Relaxed crystal structures

MgAl3GeN5 (R3m), relaxed in r2SCAN:
{"group": "R3m", "cell": {"a": 5.807, "c": 14.223}, "sites": [["Mg", "3a", 0, 0, 0], ["Al", "9b", 0.1535, 0.8465, 0.8417], ["Ge", "3a", 0, 0, 0.6231], ["N", "3a", 0, 0, 0.1418], ["N", "3a", 0, 0, 0.7559], ["N", "9b", 0.1695, 0.8305, 0.5781]]}

MgAl3GeN5 (P21), relaxed in r2SCAN:
{"group": "P2_1", "cell": {"a": 6.34, "b": 5.052, "c": 27.234, "beta": 89.62}, "sites": [["Mg", "2a", 0.8782, 0.9945, 0.0185], ["Ge", "2a", 0.3718, 0.0028, 0.0159], ["Mg", "2a", 0.3759, 0.4946, 0.0839], ["Ge", "2a", 0.8703, 0.5041, 0.0878], ["Mg", "2a", 0.621, 0.995, 0.1217], ["Ge", "2a", 0.1223, 0.0039, 0.1196], ["Mg", "2a", 0.1323, 0.4947, 0.1874], ["Ge", "2a", 0.6358, 0.505, 0.1908], ["Al", "2a", 0.3843, 0.0024, 0.2225], ["Al", "2a", 0.8819, 0.0028, 0.2222], ["Al", "2a", 0.3834, 0.5014, 0.2884], ["Al", "2a", 0.8789, 0.5016, 0.2888], ["Al", "2a", 0.1301, 0.0008, 0.3205], ["Al", "2a", 0.6302, 0.0019, 0.3201], ["Al", "2a", 0.1285, 0.5011, 0.3859], ["Al", "2a", 0.6281, 0.5016, 0.3865], ["Al", "2a", 0.3774, 0.0014, 0.4183], ["Al", "2a", 0.8773, 0.0014, 0.4182], ["Al", "2a", 0.3752, 0.5015, 0.484], ["Al", "2a", 0.8758, 0.5014, 0.4839], ["N", "2a", 0.8578, 0.4016, 0.022], ["N", "2a", 0.3907, 0.3662, 0.013], ["N", "2a", 0.356, 0.9025, 0.082], ["N", "2a", 0.8898, 0.8676, 0.0894], ["N", "2a", 0.6349, 0.4043, 0.1249], ["N", "2a", 0.1073, 0.368, 0.1164], ["N", "2a", 0.1363, 0.9105, 0.1868], ["N", "2a", 0.6329, 0.8731, 0.1936], ["N", "2a", 0.3985, 0.3761, 0.2231], ["N", "2a", 0.868, 0.376, 0.2242], ["N", "2a", 0.3788, 0.8806, 0.2883], ["N", "2a", 0.8834, 0.8807, 0.2882], ["N", "2a", 0.1306, 0.3806, 0.3196], ["N", "2a", 0.6297, 0.3816, 0.3212], ["N", "2a", 0.1283, 0.8811, 0.3864], ["N", "2a", 0.6282, 0.8815, 0.3862], ["N", "2a", 0.3768, 0.3813, 0.4181], ["N", "2a", 0.8779, 0.3814, 0.418], ["N", "2a", 0.3754, 0.8814, 0.4842], ["N", "2a", 0.8754, 0.8813, 0.4841]]}

MgAl3GeN5 (P-421m), relaxed in r2SCAN:
{"group": "P-42_1m", "cell": {"a": 4.47, "c": 21.833}, "sites": [["Al", "2a", 0, 0, 0], ["Mg", "2c", 0, 0.5, 0.1007], ["Ge", "2c", 0, 0.5, 0.8994], ["Al", "4d", 0, 0, 0.2013], ["Mg", "2c", 0, 0.5, 0.699], ["Ge", "2c", 0, 0.5, 0.3023], ["Al", "4d", 0, 0, 0.4025], ["Al", "2c", 0, 0.5, 0.499], ["N", "4e", 0.2678, 0.7678, 0.0478], ["N", "4e", 0.2319, 0.7319, 0.8465], ["N", "4e", 0.2312, 0.7312, 0.2491], ["N", "4e", 0.2646, 0.7646, 0.6455], ["N", "4e", 0.2541, 0.7541, 0.4512]]}

MgAl3GeN5 (P21), relaxed in r2SCAN:
{"group": "P2_1", "cell": {"a": 5.447, "b": 5.061, "c": 8.374, "beta": 108.85}, "sites": [["Al", "2a", 0.8341, 0, 0.0009], ["Mg", "2a", 0.4327, 0.9914, 0.2012], ["Al", "2a", 0.0424, -0.0061, 0.4025], ["Al", "2a", 0.6271, 0.004, 0.5992], ["Ge", "2a", 0.2245, 0.002, 0.7961], ["N", "2a", 0.8535, 0.3716, 0.0201], ["N", "2a", 0.4403, 0.4095, 0.1969], ["N", "2a", 0.0359, 0.3754, 0.4004], ["N", "2a", 0.6336, 0.3716, 0.5839], ["N", "2a", 0.2028, 0.37, 0.7974]]}

MgAl3GeN5 (Pmn21), no spin, relaxed in r2SCAN:
{"group": "Pmn2_1", "cell": {"a": 6.353, "b": 27.202, "c": 5.068}, "sites": [["Al", "4b", 0.2489, 0.0332, 0.4924], ["Mg", "2a", 0, 0.0671, 0.9851], ["Ge", "2a", 0, 0.9348, 0.4935], ["Mg", "2a", 0, 0.8667, 0.9837], ["Ge", "2a", 0, 0.1356, 0.4956], ["Al", "4b", 0.2507, 0.168, -0.0087], ["Al", "4b", 0.2547, 0.2332, 0.5001], ["Mg", "2a", 0, 0.2643, 0.9911], ["Al", "2a", 0, 0.7359, 0.4992], ["Mg", "2a", 0, 0.6693, 0.9998], ["Ge", "2a", 0, 0.3343, 0.509], ["Al", "4b", 0.251, 0.3649, 0.0109], ["Al", "4b", 0.2464, 0.4326, 0.5106], ["Ge", "2a", 0, 0.4668, 0.0144], ["Al", "2a", 0, 0.5339, 0.5123], ["N", "4b", 0.2684, 0.0316, 0.864], ["N", "2a", 0, 0.069, 0.4013], ["N", "2a", 0, 0.9391, 0.8615], ["N", "2a", 0, 0.868, 0.401], ["N", "2a", 0, 0.1393, 0.8631], ["N", "4b", 0.2312, 0.1693, 0.3644], ["N", "4b", 0.2664, 0.2327, 0.8666], ["N", "2a", 0, 0.2706, 0.4056], ["N", "2a", 0, 0.7378, 0.867], ["N", "2a", 0, 0.6632, 0.4098], ["N", "2a", 0, 0.3412, 0.8756], ["N", "4b", 0.2334, 0.3706, 0.3807], ["N", "4b", 0.2473, 0.4366, 0.8903], ["N", "2a", 0, 0.4683, 0.3898], ["N", "2a", 0, 0.5331, 0.8936]]}

MgAl3GeN5 (P21), relaxed in r2SCAN:
{"group": "P2_1", "cell": {"a": 5.435, "b": 5.057, "c": 31.772, "beta": 90.03}, "sites": [["Al", "2a", 0.8344, 0, -0.0002], ["Mg", "2a", 0.334, 0.9918, 0.0504], ["Al", "2a", 0.8346, 0, 0.1009], ["Ge", "2a", 0.3245, 0.0018, 0.1512], ["Al", "2a", 0.8348, 0.0002, 0.2013], ["Mg", "2a", 0.3343, 0.9913, 0.2522], ["Al", "2a", 0.8351, 0.0005, 0.3024], ["Ge", "2a", 0.3279, 0.0027, 0.3529], ["Al", "2a", 0.8308, 0.005, 0.4028], ["Al", "2a", 0.3367, -0.001, 0.4513], ["Al", "2a", 0.8336, -0.0026, 0.5001], ["Al", "2a", 0.3306, -0.0033, 0.5481], ["Al", "2a", 0.8371, 0.9926, 0.5971], ["Mg", "2a", 0.3311, 0.9912, 0.6471], ["Al", "2a", 0.8333, -0.0011, 0.6979], ["Ge", "2a", 0.3232, 0.0016, 0.7482], ["Al", "2a", 0.8339, 0, 0.7983], ["Mg", "2a", 0.3336, 0.992, 0.8489], ["Al", "2a", 0.8342, 0, 0.8994], ["Ge", "2a", 0.324, 0.0017, 0.9496], ["N", "2a", 0.8412, 0.3723, 0.0037], ["N", "2a", 0.3421, 0.4095, 0.0504], ["N", "2a", 0.8414, 0.3723, 0.097], ["N", "2a", 0.3028, 0.3703, 0.1511], ["N", "2a", 0.8417, 0.3725, 0.2052], ["N", "2a", 0.3426, 0.4098, 0.2519], ["N", "2a", 0.8425, 0.3721, 0.2983], ["N", "2a", 0.3052, 0.3702, 0.3522], ["N", "2a", 0.8432, 0.3729, 0.4061], ["N", "2a", 0.3379, 0.3767, 0.4513], ["N", "2a", 0.8352, 0.3765, 0.5013], ["N", "2a", 0.334, 0.3759, 0.5488], ["N", "2a", 0.832, 0.3755, 0.5981], ["N", "2a", 0.3397, 0.4085, 0.6477], ["N", "2a", 0.8408, 0.3713, 0.693], ["N", "2a", 0.3014, 0.3702, 0.7481], ["N", "2a", 0.8405, 0.3726, 0.8021], ["N", "2a", 0.3417, 0.4095, 0.8489], ["N", "2a", 0.841, 0.3723, 0.8954], ["N", "2a", 0.3023, 0.3702, 0.9496]]}

MgAl3GeN5 (Pm), relaxed in r2SCAN:
{"group": "Pm", "cell": {"a": 5.434, "b": 6.351, "c": 25.29, "beta": 89.93}, "sites": [["Mg", "1a", 0.334, 0, 0.9985], ["Ge", "1b", 0.3212, 0.5, -0.0017], ["Al", "2c", 0.831, 0.2462, -0.002], ["Ge", "1a", 0.6749, 0, 0.0991], ["Mg", "1b", 0.6647, 0.5, 0.0987], ["Al", "2c", 0.164, 0.2501, 0.0989], ["Mg", "1a", 0.3331, 0, 0.1976], ["Ge", "1b", 0.3221, 0.5, 0.2002], ["Al", "2c", 0.8332, 0.2505, 0.1997], ["Ge", "1a", 0.6736, 0, 0.3005], ["Mg", "1b", 0.6636, 0.5, 0.2986], ["Al", "2c", 0.1635, 0.2489, 0.3002], ["Mg", "1a", 0.3318, 0, 0.3994], ["Ge", "1b", 0.3218, 0.5, 0.4011], ["Al", "2c", 0.8318, 0.251, 0.4007], ["Ge", "1a", 0.673, 0, 0.5016], ["Mg", "1b", 0.6622, 0.5, 0.5003], ["Al", "2c", 0.162, 0.2496, 0.5013], ["Mg", "1a", 0.3307, 0, 0.5995], ["Ge", "1b", 0.319, 0.5, 0.6026], ["Al", "2c", 0.8312, 0.2501, 0.6022], ["Ge", "1a", 0.6687, 0, 0.7024], ["Mg", "1b", 0.6624, 0.5, 0.7], ["Al", "2c", 0.1631, 0.2463, 0.7028], ["Al", "1a", 0.328, 0, 0.8011], ["Al", "1b", 0.3337, 0.5, 0.8012], ["Al", "2c", 0.8315, 0.2556, 0.8015], ["Al", "1a", 0.6679, 0, 0.8999], ["Al", "1b", 0.6629, 0.5, 0.8983], ["Al", "2c", 0.1637, 0.2519, 0.8989], ["N", "1a", 0.3404, 0, 0.0816], ["N", "1b", 0.3063, 0.5, 0.0722], ["N", "2c", 0.8399, 0.2339, 0.073], ["N", "1a", 0.6961, 0, 0.173], ["N", "1b", 0.6556, 0.5, 0.1817], ["N", "2c", 0.1564, 0.2689, 0.1736], ["N", "1a", 0.3409, 0, 0.2816], ["N", "1b", 0.3012, 0.5, 0.2739], ["N", "2c", 0.8402, 0.2316, 0.2743], ["N", "1a", 0.6939, 0, 0.3744], ["N", "1b", 0.6548, 0.5, 0.3823], ["N", "2c", 0.1556, 0.2681, 0.3749], ["N", "1a", 0.3395, 0, 0.4831], ["N", "1b", 0.3008, 0.5, 0.4749], ["N", "2c", 0.8386, 0.2321, 0.4754], ["N", "1a", 0.6936, 0, 0.5754], ["N", "1b", 0.6532, 0.5, 0.5843], ["N", "2c", 0.1539, 0.2688, 0.5759], ["N", "1a", 0.3399, 0, 0.6823], ["N", "1b", 0.2967, 0.5, 0.6766], ["N", "2c", 0.8394, 0.23, 0.6769], ["N", "1a", 0.6687, 0, 0.7777], ["N", "1b", 0.6649, 0.5, 0.7811], ["N", "2c", 0.1654, 0.2508, 0.7779], ["N", "1a", 0.3307, 0, 0.8766], ["N", "1b", 0.3291, 0.5, 0.8761], ["N", "2c", 0.8299, 0.2498, 0.8763], ["N", "1a", 0.6888, 0, 0.9732], ["N", "1b", 0.656, 0.5, 0.976], ["N", "2c", 0.1568, 0.2661, 0.9734]]}

MgAl3GeN5 (P21), relaxed in r2SCAN:
{"group": "P2_1", "cell": {"a": 8.354, "b": 5.058, "c": 20.68, "beta": 92.67}, "sites": [["Mg", "2a", 0.0853, 0.9916, 0.0836], ["Ge", "2a", 0.3824, 0.0018, 0.1868], ["Mg", "2a", 0.6867, 0.992, 0.2841], ["Ge", "2a", 0.9832, 0.0047, 0.3852], ["Al", "2a", 0.287, 0.0006, 0.4829], ["Al", "2a", 0.5791, -0.0022, 0.5828], ["Mg", "2a", 0.8763, 0.9922, 0.6824], ["Ge", "2a", 0.1774, 0.0012, 0.7838], ["Mg", "2a", 0.4826, 0.9918, 0.8827], ["Ge", "2a", 0.7797, 0.0012, 0.9853], ["Al", "2a", 0.1325, -0.0005, 0.9324], ["Al", "2a", 0.4347, -0.0005, 0.0336], ["Al", "2a", 0.7346, -0.0004, 0.1336], ["Al", "2a", 0.0369, 0.0003, 0.234], ["Al", "2a", 0.3365, 0.005, 0.3354], ["Al", "2a", 0.6344, 0.0005, 0.4357], ["Al", "2a", 0.9312, -0.0031, 0.5325], ["Al", "2a", 0.2328, -0.0001, 0.6308], ["Al", "2a", 0.532, -0.0017, 0.731], ["Al", "2a", 0.8319, -0.0005, 0.8327], ["N", "2a", 0.0883, 0.4087, 0.0819], ["N", "2a", 0.3743, 0.37, 0.1901], ["N", "2a", 0.6902, 0.4089, 0.2837], ["N", "2a", 0.9748, 0.3724, 0.3899], ["N", "2a", 0.2825, 0.3792, 0.4823], ["N", "2a", 0.5791, 0.3774, 0.5825], ["N", "2a", 0.8848, 0.4096, 0.6805], ["N", "2a", 0.1694, 0.3695, 0.7884], ["N", "2a", 0.4861, 0.4086, 0.8807], ["N", "2a", 0.7715, 0.3695, 0.9896], ["N", "2a", 0.147, 0.3717, 0.935], ["N", "2a", 0.4262, 0.3715, 0.028], ["N", "2a", 0.7494, 0.3717, 0.1364], ["N", "2a", 0.0286, 0.372, 0.2289], ["N", "2a", 0.3539, 0.3724, 0.337], ["N", "2a", 0.6344, 0.3784, 0.4355], ["N", "2a", 0.9307, 0.379, 0.5338], ["N", "2a", 0.2237, 0.3742, 0.6257], ["N", "2a", 0.5452, 0.3715, 0.7331], ["N", "2a", 0.8234, 0.3716, 0.8271]]}

MgAl3GeN5 (Pc), relaxed in r2SCAN:
{"group": "Pc", "cell": {"a": 5.048, "b": 5.478, "c": 16.564, "beta": 107.69}, "sites": [["Mg", "2a", 0, 0.0829, 0], ["Mg", "2a", 0.3006, 0.4159, 0.7996], ["Al", "2a", 0.2106, 0.0818, 0.2008], ["Al", "2a", 0.5115, 0.4217, 0.0011], ["Al", "2a", 0.6107, 0.0841, 0.6013], ["Al", "2a", 0.7085, 0.4131, 0.2007], ["Al", "2a", 0.8044, 0.0814, 0.7976], ["Al", "2a", 0.9058, 0.4136, 0.3976], ["Ge", "2a", 0.1052, 0.4189, 0.5993], ["Ge", "2a", 0.4125, 0.0876, 0.4007], ["N", "2a", 0.0726, 0.4013, 0.19], ["N", "2a", 0.1837, 0.0533, 0.8024], ["N", "2a", 0.2898, 0.4036, 0.4085], ["N", "2a", 0.4193, 0.0858, 1.0001], ["N", "2a", 0.4833, 0.4173, 0.6012], ["N", "2a", 0.5833, 0.0836, 0.1978], ["N", "2a", 0.7175, 0.4138, 0.7988], ["N", "2a", 0.7706, 0.092, 0.3917], ["N", "2a", 0.8826, 0.4444, 0.9994], ["N", "2a", 0.9921, 0.1025, 0.6089]]}

MgAl2GeN4 (Pc), relaxed in r2SCAN:
{"group": "Pn", "cell": {"a": 5.079, "b": 5.499, "c": 6.318, "beta": 89.92}, "sites": [["Mg", "2a", 0.992, 0.8359, 0.75], ["Ge", "2a", 0.0017, 0.3362, 0.0001], ["Al", "2a", -0.0005, 0.825, 0.2491], ["Al", "2a", -0.0001, 0.3387, 0.4988], ["N", "2a", 0.4082, 0.8399, 0.7472], ["N", "2a", 0.3683, 0.342, 0.984], ["N", "2a", 0.3715, 0.8055, 0.2521], ["N", "2a", 0.3714, 0.3482, 0.5153]]}
